Relaxed structures from a DFT study of interstitial F in amorphous In-Ga-Zn oxide (In:Ga:Zn = 4:2:3)

They can include metastable forms and reference structures, such as a clean host or a free molecule. Learned potentials proposed many of the starting structures, and made any amorphous part.

A periodic cell (FGa16In32O96Zn24, charge -1), relaxed in r2SCAN:
169
Lattice="12.8314 0 0 0 12.8314 0 0 0 12.8314" pbc="T T T"
Zn 0.692 1.453 0.119
O 4.808 2.713 0.142
Zn 7.279 9.343 0.184
O 0.746 12.276 0.195
In 6.758 1.759 0.303
O 5.45 10.224 0.298
O 12.367 4.489 0.379
O 2.201 9.362 0.401
O 9.598 12.539 0.453
Zn 4.071 8.902 0.624
O 8.692 2.69 0.699
O 6.32 5.517 0.715
Zn 8.324 6.102 0.798
O 1.97 6.499 1.023
O 5.68 0.189 1.09
O 1.977 2.302 1.083
In 1.717 4.366 1.073
In 3.704 1.073 1.15
O 7.754 7.844 1.276
O 11.804 7.139 1.441
In 10.364 1.595 1.551
Zn 5.268 4.1 1.6
In 1.642 10.938 1.606
Zn 11.376 9.099 1.653
O 7.709 10.62 1.742
O 9.088 5.057 2.234
O 4.706 7.828 2.241
In 5.728 11.218 2.217
O 3.529 11.694 2.173
O 6.573 2.775 2.338
In 11.323 5.067 2.285
O 3.492 4.429 2.394
Zn 3.503 6.348 2.366
Zn 6.388 6.837 2.447
In 9.391 11.604 2.369
O 11.27 12.672 2.386
O 0.352 9.448 2.592
Ga 8.31 3.327 2.728
In 0.817 7.359 2.679
O 11.18 3.055 2.84
Zn 8.087 8.918 2.916
O 0.571 5.187 2.986
O 10.026 9.619 2.989
O 3.945 1.473 3.277
O 8.945 1.571 3.318
F 5.813 5.167 3.546
O 1.15 11.92 3.468
Zn 5.888 1.431 3.624
O 6.149 9.664 3.729
Ga 12.331 12.636 3.829
O 7.746 7.195 3.931
O 2.628 7.307 3.941
Zn 3.528 3.233 3.993
O 10.835 6.238 4
O 5.607 12.345 4.102
Ga 9.035 5.906 4.162
In 4.403 8.563 4.203
In 3.369 12.366 4.19
O 8.657 11.766 4.344
O 1.677 2.799 4.386
O 8.792 4.048 4.464
Ga 0.753 4.347 4.589
In 0.641 10.066 4.642
O 3.003 10.158 4.796
In 10.578 2.695 4.856
O 0.181 7.894 4.855
Zn 9.998 10.122 4.965
O 11.657 11.277 4.971
Ga 8.321 0.655 5.092
O 12.342 1.151 5.088
O 6.934 2.011 5.253
In 6.794 10.915 5.322
O 5.317 7.19 5.433
O 12.036 4.025 5.533
Zn 5.198 5.282 5.641
Ga 1.23 1.6 5.695
O 2.193 0.07 5.84
O 4.312 3.523 5.827
In 11.32 7.015 5.882
O 9.835 1.12 6.047
O 1.663 5.169 6.007
In 1.829 7.209 5.975
O 8.269 9.444 6.025
Zn 7.779 3.618 6.074
O 9.198 6.604 6.105
In 7.227 7.5 6.189
Zn 11.244 12.647 6.429
O 7.396 12.569 6.544
O 11.037 9.018 6.557
Ga 3.38 10.013 6.644
O 5.203 10.433 6.583
Zn 5.621 2.008 6.709
O 6.884 5.2 6.684
O 1.022 10.264 6.706
O 3.329 8.199 6.95
O 9.532 3.56 7.035
O 1.323 2.509 7.317
O 4.452 0.676 7.385
In 2.916 4.066 7.436
In 12.535 3.981 7.55
Zn 9.445 5.422 7.609
Ga 12.568 9.336 7.644
Zn 9.439 9.464 7.637
Zn 1.662 12.043 7.556
O 11.441 5.83 7.711
O 0.561 7.702 7.719
O 4.382 5.524 7.818
O 10.079 11.53 7.815
O 12.566 12.687 7.919
Ga 8.387 12.231 8.042
O 3.184 10.929 8.229
Ga 4.379 7.32 8.253
O 6.18 7.816 8.258
In 5.264 11.674 8.303
O 6.444 2.722 8.432
In 9.636 2.481 8.728
In 6.291 4.815 8.724
O 11.758 2.465 8.775
O 1.296 4.834 8.784
O 7.239 11.031 8.781
Ga 3.747 1.307 8.969
O 8.407 0.88 9.146
O 2.09 0.482 9.236
Ga 0.316 1.267 9.231
O 8.367 5.174 9.181
O 11.83 9.868 9.24
Ga 11.488 11.701 9.206
In 0.066 6.494 9.285
O 8.99 8.561 9.257
O 3.562 3.078 9.396
O 3.322 7.67 9.73
In 6.919 9.189 9.812
Zn 3.262 9.602 9.826
O 5.164 0.486 9.89
Ga 6.789 1.516 9.936
O 5.079 10.372 10.196
Zn 1.896 3.756 10.305
In 8.906 6.662 10.467
O 1.635 10.257 10.549
O 12.577 12.686 10.473
O 5.422 5.18 10.612
O 11.836 5.221 10.554
O 10.253 11.629 10.672
O 9.888 2.816 10.756
O 0.748 2.324 10.854
In 10.209 9.521 10.873
In 1.792 12.188 11.082
O 7.032 2.874 11.238
O 0.676 7.403 11.192
O 7.12 7.522 11.21
In 11.789 3.306 11.395
Zn 4.454 3.716 11.377
O 10.492 7.59 11.408
O 8.173 10.069 11.488
O 7.039 0.254 11.552
In 2.647 6.775 11.626
Zn 8.556 11.983 11.674
Ga 8.631 3.57 11.822
O 2.634 4.664 11.841
In 5.276 11.869 11.756
Ga 5.872 6.382 11.935
Zn 0.686 9.315 11.916
O 9.102 5.29 12.098
O 3.435 12.79 12.155
In 11.948 6.421 12.301
O 4.42 7.374 12.351
In 11.517 12.176 12.384
O 11.707 9.961 12.641
O 11.642 1.574 12.728

A periodic cell (FGa16In32O96Zn24, charge -1), relaxed in HSE06:
169
Lattice="12.8314 0 0 0 12.8314 0 0 0 12.8314" pbc="T T T"
O 4.817 2.721 0.111
Zn 7.273 9.349 0.187
In 6.759 1.769 0.281
O 5.444 10.248 0.296
O 0.723 12.24 0.258
O 12.377 4.491 0.406
O 2.2 9.347 0.422
O 9.618 12.517 0.458
Zn 0.589 1.341 0.564
Zn 4.08 8.9 0.615
O 8.692 2.679 0.673
O 6.313 5.538 0.709
Zn 8.315 6.083 0.802
O 1.953 6.495 1.026
O 5.699 0.23 1.139
In 3.735 1.099 1.145
O 1.997 2.319 1.098
In 1.726 4.381 1.055
O 7.76 7.843 1.271
O 11.799 7.12 1.429
In 10.308 1.576 1.566
Zn 5.268 4.11 1.572
Zn 11.384 9.085 1.65
In 1.662 10.899 1.636
O 7.704 10.628 1.738
O 9.094 5.044 2.236
O 4.702 7.833 2.244
In 5.733 11.23 2.214
O 3.532 11.678 2.191
O 6.574 2.804 2.318
In 11.322 5.059 2.299
O 3.492 4.437 2.367
Zn 3.485 6.36 2.367
Zn 6.386 6.846 2.441
In 9.391 11.587 2.365
O 11.249 12.689 2.422
O 0.354 9.42 2.608
Ga 8.301 3.335 2.738
In 0.81 7.343 2.687
O 11.162 3.042 2.831
Zn 8.084 8.915 2.906
O 0.56 5.19 2.991
O 10.025 9.621 2.978
O 3.949 1.469 3.266
O 8.905 1.572 3.287
F 5.787 5.189 3.55
O 1.133 11.89 3.47
Zn 5.9 1.424 3.586
O 6.142 9.676 3.726
O 7.753 7.188 3.928
O 2.617 7.326 3.941
Ga 12.321 12.611 3.852
Zn 3.525 3.233 3.974
O 10.833 6.223 4.012
O 5.605 12.34 4.098
Ga 9.035 5.902 4.174
In 4.406 8.564 4.191
In 3.388 12.359 4.187
O 8.647 11.767 4.321
O 1.674 2.804 4.363
O 8.805 4.042 4.468
Ga 0.764 4.353 4.59
In 0.636 10.05 4.647
In 10.598 2.698 4.843
O 3.019 10.149 4.8
O 0.172 7.883 4.873
Zn 9.989 10.125 4.96
O 11.654 11.261 4.986
Ga 8.322 0.655 5.076
O 12.369 1.135 5.092
O 6.928 1.999 5.243
In 6.793 10.919 5.316
O 5.326 7.217 5.434
O 12.052 4.009 5.531
Zn 5.208 5.297 5.64
Ga 1.254 1.603 5.677
O 2.217 0.074 5.82
O 4.306 3.536 5.819
In 11.31 7.007 5.89
O 9.854 1.125 5.983
O 1.692 5.187 5.976
In 1.821 7.219 5.98
O 8.263 9.445 6.02
Zn 7.78 3.604 6.074
O 9.191 6.603 6.106
In 7.229 7.506 6.184
Zn 11.255 12.662 6.444
O 7.428 12.56 6.528
O 11.029 8.999 6.562
Ga 3.414 9.999 6.636
O 5.22 10.455 6.588
Zn 5.598 2.018 6.696
O 6.883 5.198 6.682
O 1.008 10.25 6.694
O 3.322 8.192 6.954
O 9.493 3.541 7.07
O 1.362 2.531 7.28
O 4.458 0.672 7.404
In 2.924 4.085 7.418
In 12.552 3.967 7.539
Zn 1.671 12.033 7.542
Zn 9.44 5.408 7.608
Ga 12.56 9.326 7.636
Zn 9.437 9.47 7.634
O 11.444 5.807 7.702
O 0.549 7.695 7.731
O 4.389 5.532 7.831
O 10.077 11.548 7.827
O 12.581 12.654 7.934
Ga 8.384 12.24 8.046
O 3.187 10.917 8.208
Ga 4.381 7.327 8.259
O 6.173 7.848 8.251
In 5.253 11.679 8.309
O 6.412 2.727 8.43
O 11.747 2.397 8.632
In 6.295 4.81 8.717
O 1.298 4.858 8.734
In 9.668 2.472 8.752
O 7.225 11.059 8.789
Ga 3.737 1.314 8.971
O 8.402 0.9 9.136
O 2.089 0.481 9.243
Ga 0.303 1.26 9.217
O 8.348 5.219 9.18
O 11.833 9.863 9.234
Ga 11.494 11.688 9.213
In 0.052 6.481 9.28
O 8.975 8.581 9.26
O 3.554 3.084 9.39
O 3.335 7.694 9.738
In 6.916 9.208 9.801
Zn 3.243 9.63 9.828
O 5.156 0.501 9.9
Ga 6.779 1.521 9.92
O 5.079 10.391 10.191
Zn 1.873 3.778 10.264
In 8.87 6.684 10.476
O 12.563 12.69 10.492
O 5.445 5.169 10.61
O 11.928 5.187 10.59
O 1.667 10.337 10.608
O 0.715 2.356 10.74
O 10.255 11.611 10.673
O 9.968 2.841 10.762
In 10.207 9.508 10.867
In 1.768 12.272 11.127
O 7.082 2.851 11.221
O 0.682 7.412 11.185
O 7.093 7.542 11.201
Zn 4.419 3.721 11.339
O 10.519 7.566 11.341
In 11.853 3.283 11.476
O 8.183 10.054 11.488
O 7.021 0.235 11.566
In 2.639 6.78 11.611
In 5.261 11.871 11.741
Zn 8.547 11.966 11.688
Ga 8.669 3.562 11.805
O 2.611 4.677 11.818
Ga 5.862 6.385 11.925
Zn 0.703 9.33 11.911
O 9.078 5.295 12.081
O 3.438 12.795 12.188
In 11.961 6.423 12.293
O 4.4 7.354 12.356
In 11.512 12.156 12.368
O 11.698 9.953 12.632
O 11.659 1.557 12.801
